Relaxed surfaces of ScAgCd (I4mm)

Miller indices refer to the conventional cell with roughly a = 3.5 Å, c = 9.7 Å. A slab's termination, or an adsorbate's site, needn't be the most stable one. Unless it was free, the lattice is the bulk crystal's, which may come from another functional.

A (001) slab (4 Ag, 4 Cd and 4 Sc atoms, net moment 0.1 μB), relaxed in r2SCAN+rVV10 with the first 6 atoms held:
12
Lattice="3.5545 0 0 0 3.5545 0 0 0 31.99" pbc="T T F"
Ag 1.777 1.777 12.088
Sc 0 0 13.649
Cd 1.777 1.777 15.262
Ag 0 0 16.728
Sc 1.777 1.777 18.286
Cd 0 0 19.902
Ag 0 0 7.308
Sc 1.777 1.777 8.801
Cd 0 0 10.589
Ag 1.777 1.777 21.399
Sc 0 0 23.029
Cd 1.777 1.777 24.71

A (103) slab (20 Ag, 20 Cd and 20 Sc atoms), relaxed in r2SCAN+rVV10 with the first 12 atoms held:
60
Lattice="3.5545 0 0 0 28.2696 0 0 0 24.295" pbc="T T F"
Sc 0 0.752 12.127
Ag 0 5.454 12.117
Sc 1.777 7.818 12.126
Ag 1.777 12.521 12.116
Sc 0 14.887 12.127
Ag 0 19.589 12.117
Sc 1.777 21.953 12.126
Ag 1.777 26.656 12.116
Cd 1.777 3.151 12.178
Cd 0 10.219 12.179
Cd 1.777 17.286 12.178
Cd 0 24.354 12.179
Cd 0 1.48 7.268
Cd 1.777 8.548 7.267
Cd 0 15.615 7.268
Cd 1.777 22.683 7.267
Sc 0 6.146 7.444
Sc 1.777 13.214 7.444
Sc 0 20.28 7.444
Sc 1.777 27.349 7.444
Ag 1.777 3.744 7.576
Ag 0 10.813 7.576
Ag 1.777 17.879 7.576
Ag 0 24.948 7.576
Sc 0 3.396 9.736
Sc 1.777 10.463 9.736
Sc 0 17.53 9.736
Sc 1.777 24.598 9.736
Ag 1.777 1.08 9.772
Ag 0 8.147 9.77
Ag 1.777 15.215 9.772
Ag 0 22.282 9.77
Cd 1.777 5.838 9.859
Cd 0 12.906 9.86
Cd 1.777 19.973 9.859
Cd 0 27.041 9.86
Cd 1.777 0.509 14.494
Ag 0 2.819 14.463
Sc 1.777 5.141 14.528
Cd 0 7.576 14.494
Ag 1.777 9.887 14.464
Sc 0 12.208 14.531
Cd 1.777 14.643 14.494
Ag 0 16.954 14.463
Sc 1.777 19.276 14.528
Cd 0 21.711 14.494
Ag 1.777 24.022 14.464
Sc 0 26.343 14.531
Ag 0 0.276 16.69
Ag 1.777 7.347 16.687
Ag 0 14.41 16.69
Ag 1.777 21.482 16.687
Sc 1.777 2.585 16.852
Sc 0 9.654 16.855
Sc 1.777 16.72 16.852
Sc 0 23.789 16.855
Cd 0 5.108 17
Cd 1.777 12.175 17.004
Cd 0 19.243 17
Cd 1.777 26.309 17.004
